Relaxed surfaces of Hf5B8Sn2Na2 (P-3m1)

Miller indices refer to the conventional cell with roughly a = 3.2 Å, c = 27.2 Å. A slab's termination, or an adsorbate's site, needn't be the most stable one. Unless it was free, the lattice is the bulk crystal's, which may come from another functional.

A (0001) slab (8 B, 5 Hf, 2 Na and 2 Sn atoms), relaxed in r2SCAN:
17
Lattice="3.1826 0 0 -1.5913 2.7562 0 0 0 38.9933" pbc="T T F"
Na 0 1.837 7.471
Sn 1.591 0.919 10.157
Hf 0 0 12.646
B 1.591 0.919 14.314
B 0 1.837 14.3
Hf 0 0 16.038
B 1.591 0.919 17.77
B 0 1.837 17.767
Hf 0 0 19.497
B 1.591 0.919 21.226
B 0 1.837 21.223
Hf 0 0 22.955
B 1.591 0.919 24.694
B 0 1.837 24.679
Hf 0 0 26.348
Sn 0 1.837 28.836
Na 1.591 0.919 31.522

A (01-14) slab (40 B, 25 Hf, 10 Na and 10 Sn atoms), relaxed in r2SCAN with the first 27 atoms held:
85
Lattice="3.1826 0 0 0 29.3197 0 0 0 27.8191" pbc="T T F"
Na 0 17.513 11.61
B 1.591 24.85 11.607
B 1.591 3.331 12.408
B 0 25.206 12.454
Hf 0 5.28 12.608
Hf 1.591 27.149 12.657
B 1.591 7.223 12.811
B 0 29.098 12.858
B 1.591 0.126 13.708
B 0 7.579 13.658
Na 1.591 14.916 13.655
Sn 0 12.108 13.803
Hf 0 2.073 13.91
Hf 1.591 9.462 13.886
Hf 1.591 24.004 13.933
Sn 0 21.358 14.016
B 1.591 4.02 14.111
Na 1.591 18.549 14.164
B 0 25.887 14.161
B 0 4.367 14.961
B 1.591 26.243 15.008
Hf 1.591 6.317 15.162
Hf 0 28.185 15.211
B 1.591 0.815 15.412
B 0 8.259 15.365
B 1.591 8.615 16.212
Na 0 15.953 16.209
Hf 0 3.29 7.644
Na 1.591 12.469 7.806
B 1.591 5.046 7.852
B 0 27.253 8.074
Na 1.591 16.732 8.228
Sn 0 9.809 8.277
Sn 0 19.56 8.287
B 0 5.481 8.513
B 1.591 27.441 8.543
Hf 1.591 22.128 8.727
Hf 1.591 7.304 8.807
Hf 0 0.106 8.879
B 1.591 2.004 9.055
B 0 23.755 9.191
B 0 2.347 9.888
B 1.591 24.175 9.917
Hf 1.591 4.235 10.134
Hf 0 26.104 10.097
B 0 6.178 10.277
B 1.591 28.091 10.307
Na 0 13.795 10.71
Sn 1.591 11.012 11
B 1.591 6.537 11.106
B 0 28.432 11.149
Sn 1.591 20.249 11.191
Hf 0 8.41 11.306
Hf 1.591 1.058 11.375
Hf 0 22.946 11.411
B 0 2.986 11.597
B 0 1.16 16.222
Hf 1.591 3.088 16.444
Hf 0 10.519 16.408
Hf 0 25.055 16.513
Sn 1.591 13.216 16.628
B 0 5.034 16.67
B 1.591 26.928 16.713
Sn 1.591 22.453 16.82
Na 0 19.67 17.109
B 1.591 5.375 17.512
B 0 27.288 17.542
Hf 0 7.362 17.722
Hf 1.591 29.231 17.686
B 0 1.799 17.931
B 1.591 9.291 17.902
B 0 9.71 18.628
B 1.591 2.141 18.764
Hf 0 4.04 18.94
Hf 1.591 26.162 19.012
Hf 1.591 11.337 19.093
B 1.591 6.025 19.276
B 0 27.984 19.307
Sn 0 13.905 19.532
Sn 0 23.656 19.542
Na 1.591 16.734 19.591
B 0 6.212 19.745
Na 1.591 20.997 20.013
B 1.591 28.42 19.967
Hf 0 0.856 20.175

A (10-14) slab (40 B, 25 Hf, 10 Na and 10 Sn atoms), relaxed in r2SCAN with the first 43 atoms held:
85
Lattice="3.1826 0 0 0 29.3197 0 0 0 30.2761" pbc="T T F"
Sn 0 7.271 11.839
B 1.591 20.715 12.337
B 0 28.159 12.383
Hf 0 4.279 12.608
Hf 0 18.822 12.56
Hf 1.591 26.21 12.584
B 1.591 2.386 12.831
B 0 24.261 12.785
Sn 0 15.83 13.329
B 1.591 23.918 13.637
B 0 2.051 13.687
Na 1.591 9.389 13.69
Hf 0 21.967 13.836
Hf 1.591 0.098 13.886
Na 0 12.676 14.032
B 1.591 20.014 14.035
B 0 27.467 14.085
Sn 1.591 6.235 14.393
B 0 19.679 14.891
B 1.591 27.123 14.937
Hf 1.591 17.785 15.114
Hf 0 25.174 15.138
Hf 1.591 3.243 15.162
B 1.591 23.225 15.339
B 0 1.35 15.385
Sn 1.591 14.794 15.883
B 1.591 1.015 16.241
Na 0 8.352 16.244
B 0 22.881 16.191
Hf 1.591 20.93 16.39
Hf 0 28.382 16.44
Na 1.591 11.64 16.586
B 0 18.977 16.589
B 1.591 26.43 16.639
Sn 0 5.198 16.947
B 1.591 18.642 17.445
B 0 26.087 17.491
Hf 0 2.207 17.716
Hf 0 16.749 17.668
Hf 1.591 24.138 17.692
B 1.591 0.313 17.939
B 0 22.189 17.893
Sn 0 13.757 18.437
Hf 0 5.887 7.266
B 1.591 4.344 7.846
Na 1.591 11.594 7.79
Sn 1.591 8.194 8.35
Na 0 15.315 8.44
B 0 3.996 8.602
Hf 1.591 2.054 8.842
B 0 0.259 9.112
B 1.591 29.143 9.791
Hf 1.591 5.327 10.025
Hf 0 27.196 10.068
B 0 3.385 10.283
B 1.591 25.39 10.341
Na 0 10.121 10.522
Sn 1.591 17.08 10.633
B 0 24.933 11.027
B 1.591 3.058 11.122
Na 1.591 13.791 11.151
Hf 1.591 22.976 11.327
Hf 0 1.121 11.391
B 1.591 28.484 11.533
B 0 21.156 11.606
B 1.591 21.87 18.741
B 0 29.186 18.666
Hf 0 19.916 18.881
Hf 1.591 27.373 18.951
B 1.591 17.983 19.152
B 0 25.418 19.247
Na 1.591 7.137 19.338
Sn 1.591 4.091 19.547
B 1.591 24.962 19.933
Na 0 10.875 20.037
B 0 17.664 19.993
Hf 0 23.161 20.208
Hf 1.591 15.738 20.262
B 1.591 21.218 20.477
B 0 20.787 21.157
Hf 1.591 19 21.434
B 0 17.074 21.678
Sn 1.591 12.958 21.883
B 1.591 16.733 22.436
Hf 0 15.211 23.053

A (01-14) slab (40 B, 25 Hf, 10 Na and 10 Sn atoms), relaxed in r2SCAN with the first 26 atoms held:
85
Lattice="3.1826 0 0 0 29.3197 0 0 0 27.6159" pbc="T T F"
B 0 2.984 11.557
Na 0 17.513 11.61
B 1.591 24.85 11.607
B 1.591 3.331 12.408
B 0 25.206 12.454
Hf 0 5.28 12.608
Hf 1.591 27.149 12.657
B 1.591 7.223 12.811
B 0 29.098 12.858
B 1.591 0.126 13.708
B 0 7.579 13.658
Na 1.591 14.916 13.655
Sn 0 12.108 13.803
Hf 0 2.073 13.91
Hf 1.591 9.462 13.886
Hf 1.591 24.004 13.933
Sn 0 21.358 14.016
B 1.591 4.02 14.111
Na 1.591 18.549 14.164
B 0 25.887 14.161
B 0 4.367 14.961
B 1.591 26.243 15.008
Hf 1.591 6.317 15.162
Hf 0 28.185 15.211
B 1.591 0.815 15.412
B 0 8.259 15.365
Hf 0 3.256 7.634
Hf 1.591 25.256 7.657
B 1.591 5.02 7.837
Na 1.591 12.461 7.816
B 0 27.025 7.894
Sn 0 9.792 8.277
Na 1.591 16.729 8.258
Sn 0 19.566 8.317
B 0 5.456 8.496
B 1.591 27.44 8.578
Hf 1.591 22.11 8.72
Hf 1.591 7.28 8.796
Hf 0 0.007 8.868
B 1.591 1.954 9.031
B 0 23.93 9.047
B 0 2.307 9.865
B 1.591 24.255 9.884
Hf 1.591 4.207 10.117
Hf 0 26.147 10.161
B 0 6.161 10.269
B 1.591 28.092 10.33
Na 0 13.783 10.72
Sn 1.591 10.996 10.982
B 1.591 6.523 11.101
Sn 1.591 20.275 11.197
B 0 28.443 11.161
Hf 0 8.397 11.298
Hf 0 22.977 11.316
Hf 1.591 1.051 11.361
B 0 1.164 16.233
B 1.591 8.641 16.192
Hf 1.591 3.109 16.399
Hf 0 10.529 16.409
Hf 0 25.034 16.488
Sn 1.591 13.22 16.617
B 0 5.035 16.666
B 1.591 26.92 16.71
Na 0 15.999 16.804
Sn 1.591 22.428 16.795
Na 0 19.658 17.15
B 1.591 5.369 17.516
B 0 27.258 17.561
Hf 0 7.372 17.712
Hf 1.591 29.25 17.744
B 0 1.843 17.945
B 1.591 9.3 17.896
B 0 9.715 18.622
B 1.591 2.243 18.652
Hf 0 3.999 18.945
Hf 1.591 25.967 18.973
Hf 1.591 11.343 19.096
B 1.591 6.026 19.289
B 0 27.917 19.312
Sn 0 23.476 19.492
Sn 0 13.902 19.591
B 0 6.216 19.745
B 1.591 28.119 19.766
Na 1.591 16.735 19.997
Na 1.591 20.822 20.124

A (01-13) slab (32 B, 20 Hf, 8 Na and 8 Sn atoms), relaxed in r2SCAN with the first 26 atoms held:
68
Lattice="3.1826 0 0 -1.5913 28.3984 0 0 0 25.4185" pbc="T T F"
B 0 4.425 10.76
Hf 1.591 20.235 10.75
B 1.591 25.675 11.015
B 0 22.09 11.146
Hf 0 27.596 11.391
B 1.591 4.704 11.636
B 0 1.119 11.766
Hf 0 6.558 12.032
B 1.591 22.368 12.022
Sn 1.591 9.201 12.188
Na 0 12.012 12.292
Hf 0 24.284 12.399
B 1.591 1.388 12.645
B 1.591 26.208 12.774
Hf 0 3.312 13.02
Na 0 15.584 13.126
Sn 1.591 18.395 13.231
B 1.591 5.228 13.397
Hf 0 21.037 13.387
B 0 26.477 13.652
B 1.591 22.892 13.783
Hf 0 0 14.028
B 0 5.506 14.273
B 1.591 1.921 14.403
Hf 1.591 7.361 14.668
B 0 23.17 14.658
Na 0 14.541 6.855
Sn 1.591 17.264 7.238
B 1.591 24.8 7.835
Hf 0 1.802 7.886
Hf 0 19.737 7.959
B 1.591 3.54 8.251
B 0 24.941 8.323
B 1.591 21.266 8.629
Hf 1.591 26.888 8.825
B 0 3.914 8.941
Na 1.591 11.041 8.968
B 1.591 0.375 9.161
Sn 0 8.316 9.329
Hf 1.591 5.704 9.439
B 0 21.592 9.402
Hf 1.591 23.488 9.762
B 0 0.641 10.024
Na 1.591 14.79 9.953
B 0 25.427 10.142
Sn 0 17.588 10.192
Hf 1.591 2.506 10.452
Hf 1.591 25.09 14.967
Sn 0 10.008 15.226
B 0 2.169 15.277
B 0 26.955 15.394
Na 1.591 12.806 15.466
Hf 1.591 4.108 15.657
B 0 6.003 16.016
Hf 1.591 21.892 15.98
Sn 0 19.28 16.089
B 1.591 27.221 16.258
Na 1.591 16.554 16.45
B 0 23.682 16.478
Hf 1.591 0.708 16.593
B 1.591 6.329 16.79
B 0 2.655 17.096
B 1.591 24.056 17.167
Hf 0 7.859 17.459
Hf 0 25.794 17.533
B 1.591 2.796 17.583
Sn 1.591 10.332 18.18
Na 0 13.055 18.564

A (01-12) slab (32 B, 20 Hf, 8 Na and 8 Sn atoms), relaxed in r2SCAN with the first 29 atoms held:
68
Lattice="3.1826 0 0 0 27.7215 0 0 0 27.3921" pbc="T T F"
B 1.591 5.264 11.527
Hf 0 0 11.658
B 1.591 22.457 11.789
B 1.591 1.877 12.215
Na 0 15.599 12.243
Hf 0 24.329 12.346
B 0 5.458 12.425
Sn 1.591 18.387 12.614
B 1.591 26.208 12.902
Hf 1.591 7.267 12.996
Hf 0 21.003 13.021
B 0 2.061 13.115
Sn 0 9.883 13.403
B 1.591 22.812 13.592
Hf 1.591 3.941 13.671
Na 1.591 12.671 13.774
B 0 26.393 13.802
B 0 5.812 14.228
Hf 1.591 0.548 14.359
B 0 23.005 14.49
B 0 2.425 14.916
Na 1.591 16.147 14.944
Hf 1.591 24.877 15.047
B 1.591 6.006 15.127
Sn 0 18.935 15.316
B 0 26.756 15.604
Hf 0 7.815 15.697
Hf 1.591 21.551 15.722
B 1.591 2.609 15.816
B 1.591 25.232 7.872
Hf 1.591 2.916 8.411
B 0 25.313 8.376
B 0 4.607 8.945
Na 1.591 15.452 9.006
Hf 1.591 27.221 9.029
B 0 1.372 9.546
Sn 0 18.137 9.465
B 1.591 4.916 9.669
Hf 1.591 23.814 9.714
B 0 25.673 10.213
Hf 0 6.653 10.328
B 1.591 1.552 10.428
Hf 1.591 20.502 10.365
Sn 1.591 9.255 10.464
Na 0 11.983 10.49
B 0 22.276 10.916
Hf 0 3.378 11.036
B 1.591 25.855 11.104
B 0 23.375 16.293
Hf 0 4.495 16.37
Sn 1.591 10.402 16.502
B 1.591 26.938 16.471
B 1.591 6.346 16.911
Hf 0 1.061 16.978
Na 0 13.175 16.993
B 1.591 23.553 17.182
B 1.591 2.927 17.674
B 0 6.597 17.713
Hf 0 25.428 17.662
B 0 3.031 18.174
Na 0 16.812 18.311
Sn 1.591 19.566 18.334
Hf 0 22.119 18.404
Hf 1.591 8.056 18.524
B 1.591 23.966 19.025
Sn 0 10.451 19.478
B 0 24.089 19.524
Na 1.591 13.125 20.118

A (01-12) slab (48 B, 30 Hf, 12 Na and 12 Sn atoms), relaxed in r2SCAN with the first 29 atoms held:
102
Lattice="3.1826 0 0 0 27.7215 0 0 0 32.7945" pbc="T T F"
B 0 5.812 14.228
Hf 1.591 0.548 14.359
B 0 23.005 14.49
B 0 2.425 14.916
Na 1.591 16.147 14.944
Hf 1.591 24.877 15.047
B 1.591 6.006 15.127
Sn 0 18.935 15.316
B 0 26.756 15.604
Hf 0 7.815 15.697
Hf 1.591 21.551 15.722
B 1.591 2.609 15.816
Sn 1.591 10.431 16.104
B 0 23.36 16.293
Hf 0 4.489 16.372
Na 0 13.219 16.476
B 1.591 26.941 16.504
B 1.591 6.36 16.93
Hf 0 1.096 17.06
B 1.591 23.554 17.191
B 1.591 2.973 17.617
Na 0 16.695 17.645
Hf 0 25.425 17.749
B 0 6.554 17.828
Sn 1.591 19.483 18.017
B 1.591 27.304 18.305
Hf 1.591 8.363 18.398
Hf 0 22.099 18.423
B 0 3.158 18.517
B 1.591 25.254 7.898
Hf 1.591 2.895 8.444
B 0 25.34 8.408
Na 1.591 15.613 8.495
B 0 4.578 8.974
Hf 1.591 27.236 9.068
Sn 0 18.264 9.25
B 0 1.373 9.59
B 1.591 4.883 9.708
Hf 1.591 23.852 9.751
Na 0 11.956 10.06
Sn 1.591 9.204 10.244
Hf 0 6.626 10.321
Hf 1.591 20.578 10.304
B 0 25.698 10.252
B 1.591 1.552 10.475
B 0 22.314 10.927
Hf 0 3.365 11.069
B 1.591 25.875 11.141
B 1.591 5.249 11.56
Na 0 15.619 11.642
Hf 0 0.026 11.702
B 1.591 22.482 11.81
B 1.591 1.879 12.279
Sn 1.591 18.354 12.326
B 0 5.448 12.439
Hf 0 24.342 12.388
B 1.591 26.218 12.935
Hf 1.591 7.26 12.978
Sn 0 9.852 13.044
Hf 0 20.987 12.993
B 0 2.061 13.162
Na 1.591 12.567 13.4
B 1.591 22.806 13.613
Hf 1.591 3.947 13.702
B 0 26.403 13.825
Sn 0 11.02 18.884
B 1.591 23.895 18.979
Hf 1.591 5.034 19.064
B 0 27.482 19.17
B 0 6.919 19.633
Na 1.591 13.739 19.648
Hf 1.591 1.631 19.728
B 0 24.087 19.874
B 0 3.503 20.306
Hf 1.591 25.959 20.405
B 1.591 7.121 20.515
Na 1.591 17.296 20.799
B 0 0.111 20.958
Sn 0 20.029 20.997
Hf 0 8.941 21.102
Hf 1.591 22.632 21.114
B 1.591 3.681 21.197
B 0 24.461 21.666
B 1.591 0.293 21.832
Hf 0 5.585 21.762
Sn 1.591 11.505 22.031
Hf 0 2.132 22.347
B 1.591 7.436 22.301
B 1.591 24.642 22.555
Na 0 14.253 22.81
Hf 0 26.511 23.024
B 1.591 3.998 23.055
B 0 7.682 23.103
B 0 4.098 23.553
Sn 1.591 20.626 23.807
Hf 0 23.199 23.776
Hf 1.591 9.119 23.946
Na 0 17.856 24.192
B 1.591 25.051 24.388
B 0 25.177 24.886
Sn 0 11.463 25.02
Na 1.591 14.092 25.9

A (10-14) slab (40 B, 25 Hf, 10 Na and 10 Sn atoms), relaxed in r2SCAN with the first 41 atoms held:
85
Lattice="3.1826 0 0 0 29.3197 0 0 0 29.8296" pbc="T T F"
B 1.591 20.715 12.114
B 0 28.159 12.16
Hf 0 18.822 12.337
Hf 0 4.279 12.385
Hf 1.591 26.21 12.361
B 1.591 2.386 12.608
B 0 24.261 12.561
Sn 0 15.83 13.106
B 1.591 23.918 13.414
B 0 2.051 13.463
Na 1.591 9.389 13.467
Hf 0 21.967 13.613
Hf 1.591 0.098 13.662
Na 0 12.676 13.809
B 1.591 20.014 13.812
B 0 27.467 13.862
Sn 1.591 6.235 14.17
B 0 19.679 14.668
B 1.591 27.123 14.714
Hf 1.591 3.243 14.939
Hf 1.591 17.785 14.891
Hf 0 25.174 14.915
B 1.591 23.225 15.115
B 0 1.35 15.162
Sn 1.591 14.794 15.66
B 1.591 1.015 16.017
Na 0 8.352 16.021
B 0 22.881 15.967
Hf 1.591 20.93 16.167
Hf 0 28.382 16.216
Na 1.591 11.64 16.363
B 0 18.977 16.366
B 1.591 26.43 16.416
Sn 0 5.198 16.724
B 1.591 18.642 17.222
B 0 26.087 17.268
Hf 0 16.749 17.445
Hf 0 2.207 17.493
Hf 1.591 24.138 17.469
B 1.591 0.313 17.716
B 0 22.189 17.669
Sn 0 18.558 7.666
B 1.591 4.182 7.826
Na 0 15.5 7.856
B 0 4.014 8.289
Hf 1.591 1.982 8.607
B 0 0.201 8.907
B 1.591 29.111 9.586
Hf 1.591 5.251 9.839
Hf 1.591 20.025 9.803
Hf 0 27.187 9.84
B 0 3.363 10.055
B 1.591 25.373 10.118
Sn 1.591 17.097 10.223
Na 0 10.526 10.417
B 0 24.932 10.808
B 1.591 3.037 10.905
Na 1.591 13.998 10.876
Hf 1.591 23.039 11.118
Hf 0 1.113 11.164
Sn 0 7.405 11.252
B 0 21.073 11.294
B 1.591 28.47 11.316
B 1.591 21.878 18.514
B 0 29.275 18.536
Sn 0 13.623 18.577
Hf 0 19.915 18.665
Hf 1.591 27.309 18.712
B 1.591 17.991 18.925
Na 1.591 7.03 18.954
B 0 25.416 19.022
Na 0 10.503 19.413
Sn 1.591 3.931 19.606
B 1.591 24.975 19.712
B 0 17.666 19.775
Hf 1.591 1.003 20.027
Hf 1.591 15.777 19.991
Hf 0 23.161 19.99
B 1.591 21.237 20.244
B 0 20.827 20.922
Hf 1.591 19.046 21.223
B 0 17.014 21.541
Na 0 5.528 21.973
B 1.591 16.847 22.004
Sn 0 2.471 22.163

A (10-13) slab (32 B, 20 Hf, 8 Na and 8 Sn atoms), relaxed in r2SCAN with the first 40 atoms held:
68
Lattice="3.1826 0 0 1.5913 28.3984 0 0 0 29.4656" pbc="T T F"
Sn 3.183 7.864 11.739
Hf 3.183 1.707 11.785
B 1.591 24.605 12.032
B 3.183 28.179 12.16
Hf 3.183 22.679 12.406
Sn 3.183 16.522 12.453
Hf 3.183 4.953 12.774
B 1.591 20.752 12.78
B 1.591 27.914 13.039
B 1.591 3.088 13.166
Na 1.591 10.139 13.392
Na 3.183 13.444 13.437
Hf 3.183 25.991 13.414
B 3.183 20.495 13.663
B 1.591 24.068 13.789
B 3.183 2.831 14.048
Hf 1.591 18.63 14.055
Hf 1.591 0.904 14.422
Sn 1.591 7.061 14.376
B 3.183 23.802 14.669
B 1.591 27.377 14.797
Hf 1.591 21.877 15.043
Sn 1.591 15.719 15.09
Hf 1.591 4.151 15.41
B 3.183 19.95 15.417
B 3.183 27.111 15.676
B 3.183 2.285 15.803
Na 3.183 9.337 16.028
Na 1.591 12.641 16.074
Hf 1.591 25.188 16.051
B 1.591 19.693 16.299
B 3.183 23.265 16.426
B 1.591 2.029 16.685
Hf 3.183 17.827 16.692
Sn 3.183 6.259 17.012
Hf 3.183 0.101 17.059
B 1.591 23 17.306
B 3.183 26.574 17.433
Sn 3.183 14.917 17.727
Hf 3.183 21.074 17.68
Hf 3.183 6.122 7.352
B 1.591 4.613 8.024
Sn 1.591 8.42 8.492
B 3.183 4.299 8.786
Hf 1.591 2.396 9.198
B 3.183 0.628 9.622
Na 3.183 10.748 10
Hf 1.591 5.728 10.142
B 1.591 0.258 10.353
B 3.183 3.841 10.523
Na 1.591 14.465 10.535
Hf 1.591 26.742 10.82
B 3.183 24.992 11.27
B 1.591 3.596 11.395
B 1.591 19.185 18.07
B 1.591 26.188 18.195
Hf 3.183 24.437 18.646
Na 1.591 8.316 18.93
B 3.183 18.94 18.943
B 1.591 22.522 19.113
Hf 1.591 17.053 19.323
Na 3.183 12.032 19.466
B 3.183 22.153 19.843
Hf 1.591 20.385 20.268
B 3.183 18.481 20.68
Sn 1.591 14.361 20.974
B 1.591 18.167 21.442
Hf 3.183 16.659 22.113

A (01-12) slab (32 B, 20 Hf, 8 Na and 8 Sn atoms), relaxed in r2SCAN with the first 32 atoms held:
68
Lattice="3.1826 0 0 0 27.7215 0 0 0 28.7673" pbc="T T F"
B 1.591 2.609 11.789
Sn 1.591 10.431 12.076
Hf 0 4.489 12.345
B 0 23.36 12.266
Na 0 13.219 12.448
B 1.591 26.941 12.476
B 1.591 6.36 12.902
Hf 0 1.096 13.033
B 1.591 23.554 13.164
B 1.591 2.973 13.59
Na 0 16.695 13.618
Hf 0 25.425 13.721
B 0 6.554 13.801
Sn 1.591 19.483 13.99
B 1.591 27.304 14.278
Hf 1.591 8.363 14.371
Hf 0 22.099 14.396
B 0 3.158 14.49
Sn 0 10.979 14.778
Hf 1.591 5.037 15.046
B 1.591 23.908 14.967
Na 1.591 13.767 15.149
B 0 27.489 15.178
B 0 6.908 15.604
Hf 1.591 1.644 15.734
B 0 24.102 15.865
B 0 3.521 16.291
Na 1.591 17.243 16.319
Hf 1.591 25.973 16.423
B 1.591 7.102 16.502
Sn 0 20.031 16.691
B 0 0.131 16.979
B 1.591 5.258 7.866
B 0 5.385 8.366
Hf 1.591 7.228 8.981
Sn 0 9.771 9.043
B 1.591 26.292 9.24
Na 1.591 12.464 9.336
Hf 1.591 3.931 9.73
B 0 26.387 9.747
B 0 5.807 10.212
Na 1.591 16.397 10.26
Hf 1.591 0.55 10.408
B 0 2.42 10.921
Sn 0 19.141 10.923
B 1.591 5.988 11.099
Hf 1.591 24.896 11.09
B 0 26.758 11.589
Hf 0 7.815 11.671
Hf 1.591 21.568 11.75
Hf 0 8.894 17.017
Hf 1.591 22.647 17.096
B 1.591 3.704 17.179
Hf 0 5.566 17.677
B 0 24.474 17.668
B 1.591 0.32 17.846
Sn 1.591 11.321 17.844
Hf 0 2.191 18.359
Na 0 14.065 18.508
B 1.591 24.655 18.555
B 1.591 4.075 19.02
Hf 0 26.531 19.037
Na 0 17.998 19.431
B 0 4.169 19.527
Sn 1.591 20.691 19.724
Hf 0 23.234 19.787
B 1.591 25.077 20.401
B 0 25.204 20.901

A (01-12) slab (48 B, 30 Hf, 12 Na and 12 Sn atoms), relaxed in r2SCAN with the first 32 atoms held:
102
Lattice="3.1826 0 0 0 27.7215 0 0 0 34.1697" pbc="T T F"
B 0 3.158 14.49
Sn 0 10.979 14.778
Hf 1.591 5.037 15.046
B 1.591 23.908 14.967
Na 1.591 13.767 15.149
B 0 27.489 15.178
B 0 6.908 15.604
Hf 1.591 1.644 15.734
B 0 24.102 15.865
B 0 3.521 16.291
Na 1.591 17.243 16.319
Hf 1.591 25.973 16.423
B 1.591 7.102 16.502
Sn 0 20.031 16.691
B 0 0.131 16.979
Hf 0 8.911 17.072
Hf 1.591 22.647 17.097
B 1.591 3.706 17.191
Sn 1.591 11.527 17.479
Hf 0 5.585 17.747
B 0 24.456 17.668
B 1.591 0.316 17.879
Na 0 14.315 17.851
B 1.591 7.457 18.305
Hf 0 2.192 18.435
B 1.591 24.65 18.566
B 1.591 4.069 18.992
Na 0 17.791 19.02
Hf 0 26.521 19.124
B 0 7.65 19.203
Sn 1.591 20.579 19.392
B 1.591 0.679 19.68
B 1.591 5.244 7.897
B 0 5.373 8.397
Na 1.591 12.515 8.883
Hf 1.591 7.222 9.001
Sn 0 9.784 8.999
B 1.591 26.308 9.267
Hf 1.591 3.922 9.765
Na 1.591 16.504 9.814
B 0 26.401 9.776
B 0 5.793 10.232
Hf 1.591 0.556 10.442
Sn 0 19.238 10.717
B 0 2.424 10.959
B 1.591 5.98 11.121
Hf 1.591 24.915 11.119
B 0 26.766 11.624
Hf 0 7.813 11.667
Hf 1.591 21.621 11.697
B 1.591 2.606 11.83
Sn 1.591 10.433 11.802
Na 0 13.217 12.019
B 0 23.38 12.295
Hf 0 4.489 12.386
B 1.591 26.945 12.512
B 1.591 6.367 12.914
Hf 0 1.1 13.069
Na 0 16.707 13.071
B 1.591 23.556 13.176
B 1.591 2.974 13.622
Sn 1.591 19.429 13.744
B 0 6.565 13.809
Hf 0 25.423 13.757
Hf 1.591 8.376 14.345
B 1.591 27.3 14.302
Hf 0 22.074 14.375
Hf 1.591 9.484 19.795
Hf 0 23.182 19.825
B 0 4.258 19.867
Hf 1.591 6.135 20.413
Sn 0 12.129 20.426
B 1.591 24.993 20.361
B 0 0.863 20.548
B 0 8.002 20.994
Hf 1.591 2.736 21.101
Na 1.591 14.851 21.099
B 0 25.191 21.255
B 0 4.614 21.657
Hf 1.591 27.069 21.783
B 1.591 8.178 21.875
Na 1.591 18.341 22.151
B 0 1.231 22.339
Sn 0 21.125 22.368
B 1.591 4.792 22.545
Hf 0 9.937 22.473
Hf 1.591 23.745 22.502
B 0 25.578 23.049
Hf 0 6.643 23.05
B 1.591 1.412 23.211
Sn 1.591 12.32 23.452
Hf 0 3.281 23.728
B 1.591 25.765 23.937
B 1.591 5.157 24.393
Na 0 15.054 24.355
Hf 0 27.636 24.405
B 0 5.25 24.903
Sn 1.591 21.775 25.171
Hf 0 24.336 25.169
Na 0 19.043 25.286
B 1.591 26.185 25.773
B 0 26.314 26.272

A (10-12) slab (32 B, 20 Hf, 8 Na and 8 Sn atoms), relaxed in r2SCAN with the first 41 atoms held:
68
Lattice="3.1826 0 0 0 27.7215 0 0 0 30.6137" pbc="T T F"
B 1.591 24.747 12.095
Hf 0 2.296 12.228
B 1.591 0.415 12.783
Na 0 14.138 12.755
Hf 0 5.622 12.902
Hf 1.591 19.359 12.877
Na 1.591 10.844 13.024
B 0 24.566 12.996
B 1.591 3.803 13.471
Hf 1.591 22.685 13.552
B 0 0.234 13.684
B 0 20.802 14.107
Sn 1.591 16.56 14.184
Hf 1.591 26.077 14.24
Sn 1.591 7.873 14.297
B 0 3.631 14.373
B 0 24.199 14.797
Hf 1.591 1.748 14.929
B 1.591 20.63 15.01
Na 1.591 13.589 15.456
B 0 27.589 15.484
Hf 1.591 5.074 15.604
Hf 0 18.811 15.578
Na 0 10.296 15.726
B 1.591 24.018 15.697
B 0 3.255 16.172
Hf 0 22.137 16.253
B 1.591 27.408 16.385
B 1.591 20.254 16.809
Sn 0 16.012 16.885
Hf 0 25.529 16.942
Sn 0 7.325 16.998
B 1.591 3.083 17.074
B 1.591 23.651 17.498
Hf 0 1.2 17.63
B 0 20.082 17.711
Na 0 13.041 18.158
B 1.591 27.041 18.186
Hf 1.591 18.263 18.28
Na 1.591 9.747 18.427
B 0 23.47 18.399
Hf 0 6.293 7.416
B 1.591 4.833 8.196
Sn 1.591 8.731 8.304
B 0 4.583 8.982
Na 0 11.306 9.482
Hf 1.591 2.732 9.585
Na 1.591 15.171 9.676
B 0 1.013 10.181
Hf 1.591 6.139 10.201
B 0 4.299 10.762
B 1.591 0.708 10.939
Sn 0 17.469 11.19
Sn 0 8.526 11.283
Hf 0 26.56 11.577
B 1.591 4.137 11.656
Hf 1.591 21.591 18.898
B 0 26.738 18.976
B 0 19.752 19.511
Hf 1.591 25.027 19.593
Sn 1.591 15.428 19.865
B 0 23.176 20.219
B 1.591 19.584 20.404
Hf 0 17.778 20.971
B 1.591 22.898 20.958
Hf 0 21.201 21.583
B 1.591 19.264 22.265
B 0 19.186 22.758
